Relaxed point defects in ZnGaGeN3 (Cc)

Each is one defect in a periodic cell, named by the atoms that it adds and removes. Nearby atoms may have rearranged, and its site needn't be the most stable one. Unless it was free, the lattice is the bulk crystal's, which may come from another functional.

Ga in place of one N atom (Ga13Ge12N35Zn12, charge +3, atomic moments summing to 0.7 μB), loosely relaxed in r2SCAN:
72
Lattice="-9.5595 0 -0.0206 -4.7797 -8.2923 -0.0103 -0.0138 0 10.335" pbc="T T T"
Ga -8.018 -6.459 -0.011
Zn -9.562 -3.669 0
Ge -6.42 -3.723 0.043
Ga -3.159 -3.691 0.03
Ga -7.974 -0.953 -0.003
Zn -4.781 -0.927 0.017
Ga -4.668 -6.016 1.401
N -7.972 -6.407 1.933
N -11.148 -6.335 1.854
N -6.5 -3.576 1.929
N -7.88 -0.885 1.937
N -1.673 -0.795 1.872
N -9.619 -3.735 2.008
N -3.076 -3.664 1.981
N -4.838 -1.041 2.027
Ga -12.563 -7.41 2.617
Zn -9.575 -7.424 2.6
Ge -6.507 -7.334 2.562
Ge -11.123 -4.585 2.583
Ga -8.041 -4.589 2.616
Zn -9.579 -1.827 2.588
Ge -6.411 -1.804 2.591
Ga -3.191 -1.793 2.612
Zn -4.788 -4.076 2.854
N -12.659 -7.381 4.528
N -6.463 -7.443 4.452
N -11.241 -4.692 4.459
N -7.895 -4.618 4.539
N -6.464 -1.927 4.476
N -3.1 -1.855 4.537
N -9.622 -7.291 4.589
N -9.612 -1.745 4.585
N -4.842 -4.495 4.716
Ge -11.144 -6.443 5.139
Ge -1.6 -0.938 5.133
Zn -4.793 -6.454 5.161
Ga -8.023 -6.434 5.16
Zn -9.574 -3.656 5.187
Ge -6.444 -3.675 5.185
Ga -3.163 -3.657 5.221
Ga -8.001 -0.936 5.171
Zn -4.79 -0.91 5.201
N -11.24 -6.375 7.019
N -1.705 -0.892 7.021
N -7.921 -6.447 7.086
N -6.48 -3.637 7.079
N -7.877 -0.985 7.103
N -9.626 -3.804 7.188
N -3.108 -3.707 7.16
N -4.842 -1.06 7.201
N -4.848 -6.618 7.279
Zn -4.804 -4.636 7.505
Ga -12.677 -7.475 7.656
Ge -6.501 -7.451 7.656
Zn -9.59 -7.427 7.738
Ge -11.16 -4.63 7.736
Ga -8.024 -4.638 7.774
Zn -9.59 -1.888 7.75
Ge -6.38 -1.881 7.754
Ga -3.231 -1.877 7.779
Zn -4.788 -6.537 9.402
N -6.535 -7.502 9.57
N -12.606 -7.437 9.648
N -11.248 -4.716 9.623
N -6.439 -1.995 9.648
N -9.62 -7.312 9.743
N -7.884 -4.642 9.708
N -3.113 -1.897 9.719
N -9.616 -1.747 9.76
N -4.837 -4.705 10.162
Ge -11.135 -6.466 10.29
Ge -1.614 -0.948 10.31

Ga in place of one N atom (Ga13Ge12N35Zn12, charge +1, atomic moments summing to 0.7 μB), loosely relaxed in r2SCAN:
72
Lattice="-9.5595 0 -0.0206 -4.7797 -8.2923 -0.0103 -0.0138 0 10.335" pbc="T T T"
Ga -8.024 -6.462 0.011
Zn -9.562 -3.662 0.011
Ge -6.403 -3.737 0.047
Ge -1.617 -0.953 -0.003
Ga -7.968 -0.947 0.012
Zn -4.783 -0.925 0.02
Ga -3.183 -3.71 0.06
Ga -4.75 -6.119 1.531
N -11.087 -6.323 1.846
N -8.06 -6.414 1.943
N -6.502 -3.576 1.924
N -7.859 -0.887 1.942
N -1.712 -0.793 1.878
N -9.607 -3.704 2.018
N -3.038 -3.608 1.984
N -4.842 -1.046 2.027
Ga -12.607 -7.342 2.533
Ge -6.518 -7.275 2.499
Zn -9.598 -7.439 2.614
Ge -11.12 -4.577 2.556
Ga -8.037 -4.598 2.6
Zn -9.585 -1.786 2.573
Ge -6.405 -1.824 2.581
Ga -3.198 -1.796 2.613
Zn -4.76 -4.228 2.833
N -6.469 -7.435 4.435
N -11.235 -4.681 4.448
N -12.648 -7.375 4.504
N -7.887 -4.607 4.538
N -6.461 -1.927 4.474
N -3.101 -1.846 4.546
N -9.619 -7.289 4.61
N -9.617 -1.733 4.584
N -4.831 -4.474 4.755
Ge -11.151 -6.437 5.121
Ga -8.009 -6.432 5.146
Zn -4.792 -6.446 5.13
Ga -7.995 -0.918 5.14
Ge -1.606 -0.912 5.122
Ge -6.427 -3.671 5.19
Zn -9.571 -3.649 5.177
Ga -3.165 -3.65 5.222
Zn -4.793 -0.911 5.198
N -11.238 -6.365 7.006
N -1.707 -0.884 7.018
N -7.911 -6.443 7.079
N -6.477 -3.637 7.089
N -7.875 -0.985 7.08
N -9.625 -3.8 7.189
N -3.108 -3.705 7.166
N -4.844 -1.061 7.203
N -4.842 -6.618 7.278
Ga -12.68 -7.469 7.643
Zn -4.803 -4.648 7.608
Zn -9.586 -7.419 7.729
Ge -6.482 -7.44 7.664
Ge -11.163 -4.627 7.741
Zn -9.589 -1.875 7.747
Ga -8.021 -4.638 7.779
Ge -6.387 -1.879 7.758
Ga -3.228 -1.875 7.784
Zn -4.758 -6.617 9.545
N -12.54 -7.474 9.588
N -6.555 -7.518 9.56
N -11.249 -4.715 9.625
N -6.443 -2.002 9.646
N -9.612 -7.312 9.724
N -7.887 -4.644 9.71
N -3.118 -1.912 9.716
N -9.622 -1.735 9.758
N -4.842 -4.706 10.085
Ge -11.126 -6.471 10.3

Ga in place of one N atom (Ga13Ge12N35Zn12, charge -1, atomic moments summing to 0.7 μB), loosely relaxed in r2SCAN:
72
Lattice="-9.5595 0 -0.0206 -4.7797 -8.2923 -0.0103 -0.0138 0 10.335" pbc="T T T"
Zn -9.495 -3.684 -0.013
Ga -7.948 -0.922 -0.011
Zn -4.803 -0.903 0.014
N -11.265 -6.338 1.849
N -7.938 -6.56 1.913
Ga -6.294 -3.807 1.937
N -3.104 -3.67 1.93
N -7.874 -0.864 1.926
N -1.659 -0.869 1.882
N -4.823 -6.628 1.985
N -9.618 -3.809 2.007
N -4.798 -0.905 2.026
Ge -6.403 -7.39 2.532
Ge -11.176 -4.585 2.529
Ga -12.763 -7.392 2.556
Zn -9.62 -7.354 2.595
Zn -9.524 -1.874 2.557
Ga -3.235 -1.829 2.565
Ge -6.353 -1.733 2.609
Ga -8.132 -4.79 2.719
Zn -4.518 -4.854 2.802
N -6.477 -7.449 4.434
N -11.261 -4.669 4.425
N -12.666 -7.346 4.498
N -6.458 -1.828 4.543
N -3.096 -1.831 4.511
N -9.634 -7.236 4.597
N -9.615 -1.717 4.575
N -7.95 -4.633 4.654
N -4.812 -4.513 4.734
Ge -11.181 -6.42 5.137
Ge -6.413 -3.647 5.084
Ge -1.607 -0.912 5.143
Ga -7.999 -6.467 5.198
Zn -4.818 -6.466 5.186
Zn -9.611 -3.626 5.175
Ga -3.192 -3.626 5.192
Ga -8.012 -0.87 5.174
Zn -4.773 -0.869 5.175
N -11.267 -6.339 7.027
N -6.488 -3.571 6.981
N -1.691 -0.838 7.041
N -7.889 -6.475 7.109
N -3.071 -3.637 7.105
N -7.91 -0.877 7.093
N -4.852 -6.587 7.169
N -9.642 -3.762 7.164
N -4.818 -0.997 7.166
Zn -4.792 -4.625 7.587
Ge -6.396 -1.806 7.646
Ge -6.397 -7.381 7.74
Ge -11.173 -4.585 7.73
Ga -8.015 -4.619 7.652
Ga -12.788 -7.366 7.754
Zn -9.597 -7.381 7.752
Zn -9.576 -1.852 7.755
Ga -3.223 -1.836 7.775
N -6.455 -1.887 9.502
N -6.469 -7.465 9.627
N -11.232 -4.677 9.616
N -7.895 -4.649 9.55
N -4.768 -4.542 9.55
N -12.658 -7.376 9.679
N -9.63 -7.263 9.747
N -3.099 -1.849 9.711
N -9.602 -1.746 9.765
Ge -6.348 -3.703 10.09
Ge -11.171 -6.441 10.29
Ga -8.005 -6.421 10.313
Zn -4.797 -6.39 10.317
Ga -3.248 -3.691 10.308
Ge -1.597 -0.932 10.33

Ga in place of one Zn atom (Ga13Ge12N36Zn11, charge +1), relaxed in r2SCAN:
72
Lattice="-9.5595 0 -0.0206 -4.7797 -8.2923 -0.0103 -0.0138 0 10.335" pbc="T T T"
Ga -8.008 -6.436 -0.008
Zn -9.562 -3.668 -0.017
Ga -3.194 -3.672 0.005
Ga -7.98 -0.93 -0.007
Zn -4.781 -0.904 0.006
N -11.249 -6.363 1.848
N -4.836 -6.561 1.935
N -7.879 -6.442 1.924
N -3.101 -3.681 1.937
N -6.465 -3.605 1.861
N -7.875 -0.915 1.925
N -1.684 -0.841 1.87
N -9.614 -3.792 1.992
N -4.832 -1.028 2.01
Ge -6.402 -7.38 2.545
Ge -11.165 -4.605 2.543
Ga -12.763 -7.389 2.563
Zn -9.577 -7.397 2.572
Ga -8 -4.618 2.579
Zn -4.794 -4.618 2.588
Zn -9.57 -1.872 2.571
Ga -3.217 -1.857 2.591
Ge -6.384 -1.845 2.554
N -6.451 -7.449 4.431
N -11.243 -4.69 4.433
N -6.461 -1.928 4.445
N -12.661 -7.378 4.495
N -7.874 -4.619 4.514
N -3.091 -1.852 4.527
N -9.613 -7.268 4.581
N -4.832 -4.507 4.588
N -9.609 -1.74 4.581
Ge -11.164 -6.448 5.118
Ge -6.385 -3.687 5.131
Ge -1.599 -0.922 5.138
Ga -7.992 -6.439 5.153
Zn -4.786 -6.425 5.17
Zn -9.568 -3.666 5.153
Ga -3.21 -3.674 5.168
Ga -7.99 -0.912 5.155
Zn -4.787 -0.902 5.163
N -11.253 -6.369 7.016
N -6.466 -3.605 7.029
N -1.686 -0.834 7.038
N -7.882 -6.447 7.099
N -3.107 -3.678 7.112
N -7.88 -0.913 7.101
N -4.836 -6.548 7.19
N -9.62 -3.792 7.166
N -4.837 -1.028 7.176
Ga -12.776 -7.384 7.71
Zn -9.582 -7.397 7.723
Ge -6.391 -7.371 7.7
Ge -11.172 -4.609 7.7
Ga -8.002 -4.618 7.732
Zn -4.8 -4.619 7.726
Zn -9.577 -1.869 7.726
Ga -3.218 -1.851 7.741
Ge -6.388 -1.847 7.71
N -6.418 -7.427 9.632
N -11.255 -4.692 9.596
N -6.46 -1.94 9.61
N -12.716 -7.35 9.69
N -9.634 -7.276 9.742
N -7.882 -4.624 9.675
N -3.103 -1.851 9.688
N -9.616 -1.739 9.743
N -4.844 -4.572 9.785
Ge -11.168 -6.438 10.297
Ga -4.804 -6.443 10.323
Ge -6.408 -3.692 10.31
Ge -1.607 -0.939 10.319

Ge in place of one N atom (Ga12Ge13N35Zn12, charge +1, atomic moments summing to 1.4 μB), loosely relaxed in r2SCAN:
72
Lattice="-9.5595 0 -0.0206 -4.7797 -8.2923 -0.0103 -0.0138 0 10.335" pbc="T T T"
Ga -8.003 -6.465 -0.006
Zn -9.557 -3.669 -0.001
Ga -7.98 -0.922 -0.015
Zn -4.783 -0.929 -0.003
N -11.112 -6.366 1.832
Ge -4.744 -6.39 1.769
N -8.017 -6.459 1.933
N -3.05 -3.672 1.927
N -6.476 -3.628 1.857
N -7.852 -0.95 1.926
N -1.72 -0.863 1.871
N -9.603 -3.758 2.007
N -4.839 -1.079 2.012
Ge -11.126 -4.62 2.539
Ga -12.488 -7.478 2.631
Zn -9.585 -7.461 2.594
Ge -6.584 -7.415 2.603
Ga -8.018 -4.639 2.575
Ge -6.393 -1.885 2.555
Ga -3.208 -1.862 2.594
Zn -9.585 -1.84 2.57
Zn -4.766 -4.27 2.731
N -11.24 -4.719 4.428
N -6.47 -1.966 4.446
N -6.513 -7.496 4.495
N -12.629 -7.424 4.548
N -7.885 -4.647 4.513
N -3.109 -1.89 4.527
N -9.624 -7.314 4.595
N -9.624 -1.763 4.578
N -4.838 -4.518 4.661
Ge -11.144 -6.462 5.145
Zn -4.801 -6.479 5.136
Ga -8.027 -6.456 5.175
Zn -9.571 -3.684 5.161
Ge -6.421 -3.711 5.16
Ga -3.183 -3.698 5.192
Ga -8 -0.968 5.165
Ge -1.62 -0.97 5.153
Zn -4.801 -0.943 5.181
N -11.237 -6.38 7.019
N -6.491 -3.631 7.041
N -1.7 -0.889 7.036
N -7.908 -6.462 7.097
N -3.09 -3.704 7.116
N -7.889 -0.972 7.09
N -4.845 -6.595 7.209
N -9.617 -3.812 7.172
N -4.845 -1.068 7.183
Ga -12.734 -7.442 7.659
Zn -9.586 -7.435 7.735
Ge -6.439 -7.426 7.672
Ge -11.162 -4.629 7.72
Zn -4.805 -4.616 7.657
Ge -6.396 -1.877 7.732
Ga -8.012 -4.648 7.761
Zn -9.588 -1.893 7.752
Ga -3.228 -1.885 7.766
N -6.507 -7.485 9.567
N -12.592 -7.428 9.599
N -11.238 -4.711 9.609
N -6.474 -1.95 9.62
N -9.609 -7.309 9.73
N -7.883 -4.643 9.696
N -4.832 -4.457 9.694
N -3.1 -1.871 9.697
Zn -4.768 -6.436 9.754
N -9.619 -1.743 9.762
Ge -11.137 -6.472 10.276
Ge -6.4 -3.705 10.296
Ga -3.199 -3.686 10.326
Ge -1.617 -0.933 10.31

Ge in place of one N atom (Ga12Ge13N35Zn12, charge +3), loosely relaxed in r2SCAN:
72
Lattice="-9.5595 0 -0.0206 -4.7797 -8.2923 -0.0103 -0.0138 0 10.335" pbc="T T T"
Ga -8.028 -6.467 -0.001
Zn -9.564 -3.668 -0.001
Ga -7.969 -0.962 -0.005
Zn -4.782 -0.933 0.018
Ge -6.434 -3.741 0.073
Ga -3.156 -3.712 0.054
Ge -4.693 -6.081 1.479
N -11.086 -6.324 1.85
N -8.027 -6.398 1.935
N -6.519 -3.565 1.947
N -7.878 -0.866 1.932
N -1.681 -0.765 1.87
N -9.621 -3.698 2.007
N -3.062 -3.652 1.998
N -4.841 -1.05 2.028
Ge -6.543 -7.28 2.534
Ga -12.516 -7.375 2.575
Zn -9.572 -7.433 2.613
Ge -11.105 -4.585 2.577
Ga -8.063 -4.587 2.615
Zn -9.582 -1.795 2.588
Ge -6.42 -1.795 2.591
Ga -3.185 -1.779 2.613
Zn -4.791 -4.061 2.844
N -6.467 -7.426 4.437
N -12.654 -7.369 4.502
N -11.232 -4.688 4.455
N -7.906 -4.614 4.538
N -6.467 -1.919 4.475
N -3.1 -1.844 4.536
N -9.623 -7.295 4.604
N -9.615 -1.732 4.586
N -4.844 -4.49 4.715
Zn -4.792 -6.462 5.125
Ge -11.143 -6.439 5.136
Ge -1.604 -0.919 5.126
Ga -8.025 -6.431 5.16
Ge -6.459 -3.668 5.172
Zn -9.578 -3.643 5.19
Ga -3.149 -3.648 5.202
Ga -8.002 -0.922 5.162
Zn -4.792 -0.911 5.207
N -11.238 -6.373 7.015
N -1.707 -0.889 7.018
N -7.918 -6.446 7.086
N -3.103 -3.708 7.147
N -6.482 -3.643 7.069
N -7.871 -0.99 7.097
N -9.626 -3.803 7.192
N -4.841 -1.067 7.205
N -4.842 -6.625 7.296
Zn -4.798 -4.656 7.386
Ga -12.662 -7.482 7.657
Ge -6.503 -7.452 7.661
Zn -9.589 -7.43 7.732
Ge -11.16 -4.632 7.736
Zn -9.59 -1.883 7.745
Ga -8.025 -4.64 7.775
Ge -6.377 -1.892 7.754
Ga -3.23 -1.883 7.78
Zn -4.775 -6.552 9.418
N -12.583 -7.454 9.634
N -6.539 -7.51 9.572
N -11.253 -4.722 9.622
N -9.618 -7.324 9.73
N -7.885 -4.652 9.709
N -6.43 -2.023 9.65
N -3.116 -1.92 9.722
N -9.617 -1.747 9.756
Ge -11.122 -6.472 10.298
N -4.846 -4.773 10.304
Ge -1.618 -0.956 10.313

Ge in place of one N atom (Ga12Ge13N35Zn12, charge +5), loosely relaxed in r2SCAN:
72
Lattice="-9.5595 0 -0.0206 -4.7797 -8.2923 -0.0103 -0.0138 0 10.335" pbc="T T T"
Zn -9.541 -3.673 -0.013
Ge -6.419 -3.694 0.032
Ga -7.978 -0.938 -0.014
Zn -4.783 -0.918 0.009
Ge -4.253 -5.649 1.325
N -11.313 -6.335 1.831
N -7.876 -6.405 1.91
N -3.151 -3.817 1.936
N -6.516 -3.573 1.917
N -7.91 -0.914 1.932
N -1.674 -0.859 1.862
N -9.638 -3.791 1.994
N -4.854 -1.042 2.02
Ge -6.629 -7.49 2.633
Zn -9.577 -7.422 2.576
Ge -11.127 -4.607 2.619
Ga -8.037 -4.589 2.627
Zn -9.578 -1.887 2.596
Ge -6.427 -1.814 2.596
Ga -3.243 -1.846 2.603
Ga -12.515 -7.541 2.72
Zn -4.922 -4.059 2.959
N -6.466 -7.465 4.461
N -11.252 -4.7 4.475
N -7.893 -4.621 4.537
N -6.469 -1.924 4.479
N -3.102 -1.876 4.513
N -12.672 -7.389 4.57
N -9.631 -7.28 4.551
N -9.605 -1.762 4.578
N -4.853 -4.499 4.782
Ge -1.594 -0.982 5.143
Zn -4.803 -6.459 5.18
Ge -11.144 -6.446 5.164
Ga -8.043 -6.421 5.174
Zn -9.573 -3.667 5.196
Ge -6.469 -3.663 5.217
Ga -3.164 -3.66 5.242
Ga -8.012 -0.958 5.214
Zn -4.793 -0.904 5.195
N -11.239 -6.379 7.034
N -1.701 -0.898 7.014
N -7.926 -6.448 7.086
N -6.488 -3.624 7.096
N -7.882 -0.972 7.134
N -9.616 -3.801 7.184
N -3.101 -3.699 7.173
N -4.844 -1.046 7.191
N -4.857 -6.612 7.278
Zn -4.804 -4.632 7.428
Ge -6.503 -7.455 7.642
Ga -12.699 -7.457 7.667
Zn -9.587 -7.427 7.744
Ge -11.145 -4.625 7.719
Ga -8.022 -4.634 7.775
Zn -9.588 -1.894 7.755
Ge -6.377 -1.867 7.758
Ga -3.236 -1.861 7.758
Zn -4.84 -6.499 9.4
N -6.528 -7.5 9.557
N -11.216 -4.707 9.608
N -12.64 -7.393 9.69
N -7.859 -4.638 9.707
N -6.431 -1.969 9.653
N -3.106 -1.844 9.705
N -9.607 -7.304 9.765
N -9.605 -1.754 9.764
N -4.791 -4.641 10.111
Ge -11.125 -6.459 10.251
Ga -8 -6.455 10.29
Ga -3.109 -3.625 10.255
Ge -1.591 -0.933 10.28

Ge in place of one N atom (Ga12Ge13N35Zn12, charge -1), loosely relaxed in r2SCAN:
72
Lattice="-9.5595 0 -0.0206 -4.7797 -8.2923 -0.0103 -0.0138 0 10.335" pbc="T T T"
Ga -7.991 -6.427 -0.015
Zn -4.781 -6.396 -0.007
Zn -9.509 -3.686 -0.008
Ga -7.955 -0.922 -0.007
Zn -4.798 -0.902 0.014
Ge -1.587 -0.931 -0.004
N -7.927 -6.525 1.921
N -11.264 -6.344 1.851
Ge -6.29 -3.793 1.945
N -3.077 -3.656 1.922
N -7.88 -0.862 1.931
N -1.668 -0.853 1.881
N -4.816 -6.623 1.993
N -9.663 -3.795 2.002
N -4.799 -0.903 2.026
Ge -6.398 -7.377 2.535
Ge -11.192 -4.59 2.533
Ga -12.768 -7.384 2.563
Zn -9.605 -7.344 2.592
Zn -9.539 -1.871 2.556
Ga -3.233 -1.833 2.565
Ge -6.356 -1.707 2.614
Ga -8.165 -4.728 2.681
Zn -4.53 -4.799 2.765
N -6.474 -7.451 4.435
N -11.255 -4.676 4.431
N -12.659 -7.358 4.504
N -6.454 -1.847 4.531
N -3.096 -1.837 4.513
N -9.629 -7.243 4.597
N -7.934 -4.632 4.626
N -9.614 -1.722 4.576
N -4.8 -4.528 4.74
Ge -11.177 -6.427 5.138
Ge -6.396 -3.663 5.093
Ge -1.608 -0.914 5.141
Ga -7.996 -6.461 5.184
Zn -4.809 -6.47 5.184
Zn -9.602 -3.633 5.169
Ga -3.191 -3.637 5.193
Ga -8.008 -0.881 5.173
Zn -4.771 -0.874 5.177
N -11.263 -6.346 7.029
N -6.487 -3.58 6.989
N -1.69 -0.841 7.041
N -7.887 -6.476 7.1
N -3.072 -3.643 7.11
N -7.905 -0.887 7.094
N -4.848 -6.592 7.171
N -9.64 -3.768 7.161
N -4.819 -1.004 7.17
Zn -4.786 -4.635 7.6
Ge -6.396 -7.383 7.737
Ge -11.172 -4.591 7.729
Ga -8.017 -4.626 7.654
Ge -6.394 -1.815 7.653
Ga -12.785 -7.372 7.753
Zn -9.592 -7.384 7.751
Zn -9.577 -1.857 7.753
Ga -3.22 -1.841 7.774
N -6.457 -1.893 9.515
N -6.47 -7.465 9.625
N -11.238 -4.683 9.613
N -7.902 -4.652 9.554
N -4.781 -4.541 9.567
N -12.658 -7.38 9.679
N -9.629 -7.265 9.748
N -3.101 -1.85 9.71
N -9.605 -1.747 9.764
Ge -6.363 -3.707 10.078
Ge -11.172 -6.443 10.293
Ga -3.249 -3.691 10.316

Ge in place of one N atom (Ga12Ge13N35Zn12, charge +2, atomic moments summing to 0.7 μB), loosely relaxed in r2SCAN:
72
Lattice="-9.5595 0 -0.0206 -4.7797 -8.2923 -0.0103 -0.0138 0 10.335" pbc="T T T"
Ga -8.024 -6.466 -0.003
Zn -9.562 -3.667 0.005
Ga -7.966 -0.957 -0.001
Zn -4.78 -0.929 0.017
Ge -6.415 -3.745 0.074
Ga -3.173 -3.721 0.077
Ge -4.748 -6.105 1.564
N -11.103 -6.316 1.841
N -8.04 -6.4 1.933
N -6.513 -3.56 1.946
N -7.87 -0.874 1.933
N -1.701 -0.785 1.868
N -9.61 -3.704 2.011
N -3.04 -3.606 2.001
N -4.843 -1.036 2.025
Ga -12.556 -7.365 2.55
Ge -6.553 -7.302 2.511
Zn -9.591 -7.424 2.605
Ge -11.115 -4.57 2.566
Ga -8.047 -4.587 2.61
Zn -9.584 -1.793 2.577
Ge -6.411 -1.804 2.585
Ga -3.198 -1.783 2.614
Zn -4.771 -4.158 2.846
N -6.467 -7.429 4.424
N -12.651 -7.369 4.495
N -11.233 -4.679 4.451
N -7.895 -4.606 4.538
N -6.463 -1.914 4.473
N -3.102 -1.834 4.542
N -9.62 -7.284 4.6
N -9.614 -1.729 4.583
N -4.836 -4.472 4.758
Zn -4.792 -6.451 5.116
Ge -11.147 -6.432 5.125
Ge -1.603 -0.914 5.124
Ga -8.015 -6.426 5.15
Ge -6.445 -3.659 5.179
Zn -9.574 -3.644 5.185
Ga -3.154 -3.637 5.209
Ga -7.997 -0.916 5.151
Zn -4.793 -0.903 5.202
N -11.237 -6.366 7.006
N -1.707 -0.887 7.016
N -7.91 -6.443 7.079
N -6.48 -3.639 7.078
N -7.87 -0.988 7.087
N -9.623 -3.802 7.192
N -3.103 -3.705 7.154
N -4.842 -1.062 7.203
N -4.839 -6.631 7.28
Zn -4.796 -4.668 7.42
Ga -12.667 -7.476 7.651
Zn -9.585 -7.422 7.728
Ge -6.491 -7.447 7.662
Ge -11.161 -4.628 7.739
Zn -9.587 -1.879 7.745
Ga -8.019 -4.638 7.777
Ge -6.378 -1.887 7.757
Ga -3.23 -1.881 7.782
Zn -4.766 -6.595 9.495
N -12.554 -7.471 9.602
N -6.554 -7.524 9.559
N -11.254 -4.718 9.624
N -6.429 -2.022 9.65
N -9.613 -7.317 9.725
N -7.88 -4.649 9.71
N -3.123 -1.929 9.719
N -9.619 -1.744 9.756
Ge -11.126 -6.473 10.291
N -4.846 -4.784 10.279
Ge -1.629 -0.961 10.315

Ge in place of one N atom (Ga12Ge13N35Zn12, charge +4, atomic moments summing to 0.7 μB), loosely relaxed in r2SCAN:
72
Lattice="-9.5595 0 -0.0206 -4.7797 -8.2923 -0.0103 -0.0138 0 10.335" pbc="T T T"
Zn -9.564 -3.672 -0.008
Ga -3.144 -3.691 0.035
Ga -7.974 -0.961 -0.009
Zn -4.781 -0.93 0.014
Ge -6.441 -3.72 0.06
Ge -4.651 -6.002 1.395
N -7.961 -6.394 1.921
N -11.156 -6.327 1.851
N -6.507 -3.567 1.941
N -7.884 -0.882 1.932
N -1.669 -0.797 1.867
N -9.622 -3.733 2
N -3.078 -3.669 1.989
N -4.839 -1.033 2.026
Ga -12.492 -7.446 2.641
Zn -9.571 -7.42 2.599
Ge -6.558 -7.367 2.575
Ge -11.118 -4.578 2.594
Ga -8.049 -4.575 2.624
Zn -9.576 -1.83 2.591
Ge -6.411 -1.8 2.595
Ga -3.2 -1.793 2.617
Zn -4.796 -4.067 2.867
N -6.458 -7.436 4.446
N -12.659 -7.374 4.528
N -11.24 -4.688 4.462
N -7.9 -4.614 4.538
N -6.464 -1.918 4.476
N -3.099 -1.845 4.535
N -9.622 -7.286 4.581
N -9.609 -1.742 4.582
N -4.844 -4.49 4.726
Ge -11.139 -6.434 5.148
Ge -1.596 -0.941 5.136
Zn -4.79 -6.453 5.151
Ga -8.027 -6.424 5.165
Zn -9.576 -3.651 5.195
Ge -6.457 -3.664 5.181
Ga -3.153 -3.645 5.217
Ga -8.003 -0.937 5.18
Zn -4.79 -0.904 5.205
N -11.239 -6.375 7.023
N -1.704 -0.893 7.02
N -7.923 -6.446 7.086
N -6.484 -3.637 7.072
N -7.875 -0.986 7.109
N -9.627 -3.803 7.19
N -3.105 -3.706 7.156
N -4.841 -1.059 7.201
N -4.848 -6.621 7.292
Zn -4.802 -4.644 7.392
Ga -12.671 -7.479 7.656
Ge -6.509 -7.456 7.653
Zn -9.59 -7.43 7.737
Ge -11.159 -4.628 7.734
Zn -9.589 -1.889 7.749
Ga -8.025 -4.635 7.769
Ge -6.375 -1.885 7.752
Ga -3.233 -1.879 7.776
Zn -4.796 -6.534 9.381
N -6.539 -7.508 9.568
N -11.252 -4.718 9.621
N -6.431 -2.005 9.649
N -12.61 -7.438 9.658
N -9.623 -7.318 9.745
N -7.882 -4.646 9.704
N -3.117 -1.904 9.719
N -9.615 -1.752 9.758
Ge -11.132 -6.465 10.282
Ga -8.035 -6.461 10.306
N -4.843 -4.74 10.254
Ge -1.613 -0.955 10.298

Ge in place of one Zn atom (Ga12Ge13N36Zn11, charge +2), relaxed in r2SCAN:
72
Lattice="-9.5595 0 -0.0206 -4.7797 -8.2923 -0.0103 -0.0138 0 10.335" pbc="T T T"
Ge -4.797 -6.452 -0.006
Ga -8.032 -6.427 -0.002
Zn -9.564 -3.671 -0.016
Ge -6.417 -3.699 -0.011
Ga -3.173 -3.666 0.012
Ga -7.982 -0.956 0
Ge -1.584 -0.959 -0.004
Zn -4.782 -0.906 0.014
N -11.251 -6.358 1.85
N -4.837 -6.565 1.881
N -7.884 -6.44 1.92
N -3.103 -3.681 1.937
N -6.465 -3.61 1.865
N -7.874 -0.918 1.922
N -1.682 -0.846 1.873
N -9.615 -3.792 1.99
N -4.832 -1.028 2.012
Ge -6.424 -7.391 2.54
Ga -12.742 -7.4 2.564
Zn -9.58 -7.4 2.58
Ge -11.164 -4.599 2.552
Ga -8.006 -4.616 2.589
Zn -4.793 -4.597 2.598
Zn -9.567 -1.877 2.582
Ga -3.222 -1.858 2.6
Ge -6.38 -1.845 2.56
N -6.442 -7.444 4.419
N -11.244 -4.686 4.437
N -6.46 -1.928 4.447
N -12.665 -7.375 4.488
N -7.875 -4.619 4.519
N -3.089 -1.849 4.531
N -9.613 -7.268 4.583
N -4.831 -4.508 4.585
N -9.605 -1.74 4.585
Ge -11.164 -6.445 5.114
Ge -6.386 -3.687 5.131
Ge -1.594 -0.921 5.133
Ga -7.993 -6.438 5.151
Zn -4.784 -6.421 5.163
Zn -9.568 -3.665 5.156
Ga -3.21 -3.671 5.17
Ga -7.988 -0.912 5.156
Zn -4.787 -0.9 5.165
N -11.254 -6.368 7.016
N -6.462 -3.608 7.033
N -1.681 -0.828 7.039
N -7.882 -6.448 7.104
N -3.109 -3.675 7.119
N -7.877 -0.911 7.109
N -4.832 -6.539 7.186
N -9.62 -3.791 7.167
N -4.835 -1.026 7.178
Ga -12.776 -7.38 7.684
Zn -9.586 -7.398 7.712
Ge -6.384 -7.364 7.675
Ge -11.171 -4.608 7.695
Ga -8.003 -4.616 7.725
Zn -4.798 -4.614 7.699
Zn -9.576 -1.871 7.718
Ge -6.382 -1.848 7.704
Ga -3.215 -1.844 7.734
N -6.371 -7.402 9.648
N -11.257 -4.69 9.594
N -6.451 -1.953 9.61
N -12.767 -7.321 9.706
N -9.65 -7.282 9.736
N -7.886 -4.63 9.671
N -3.103 -1.844 9.686
N -9.613 -1.743 9.737
N -4.846 -4.632 9.805
Ge -11.162 -6.419 10.309
